Relaxed structures from a DFT study of gaseous SnMe2F; name: fluorodimethyltin

They can include metastable forms and fragments. An ion may have rearranged or come apart. Learned potentials proposed many of the starting structures.

The neutral form of SnMe2F (2 C, 1 F, 6 H and 1 Sn atoms, doublet), relaxed in ωB97X-D3(BJ):
10
pbc="F F F"
Sn 0.42 -0.837 0.408
C -0.99 -0.907 -1.212
H -1.411 -1.907 -1.304
H -0.506 -0.625 -2.148
H -1.787 -0.197 -0.98
C 1.168 1.143 0.772
H 1.752 1.493 -0.08
H 1.786 1.151 1.669
H 0.304 1.795 0.921
F -0.737 -1.11 1.952

The cation of SnMe2F (2 C, 1 F, 6 H and 1 Sn atoms, charge +1, singlet), relaxed in ωB97X-D3(BJ):
10
pbc="F F F"
Sn -0.143 -0.145 0.309
C -1.096 -1.043 -1.317
H -0.932 -2.119 -1.232
H -0.699 -0.658 -2.255
H -2.163 -0.831 -1.224
C 1.306 1.247 0.874
H 1.833 1.628 0.001
H 1.988 0.741 1.56
H 0.792 2.053 1.403
F -0.885 -0.874 1.881

The anion of SnMe2F (2 C, 1 F, 6 H and 1 Sn atoms, charge -1, singlet), relaxed in ωB97X-D3(BJ):
10
pbc="F F F"
Sn 0.617 -1.133 0.515
C -0.869 -0.814 -1.102
H -1.408 -1.735 -1.348
H -0.368 -0.456 -2.01
H -1.592 -0.057 -0.778
C 1.054 1.037 0.67
H 1.537 1.391 -0.25
H 1.716 1.263 1.514
H 0.113 1.581 0.805
F -0.799 -1.078 1.985
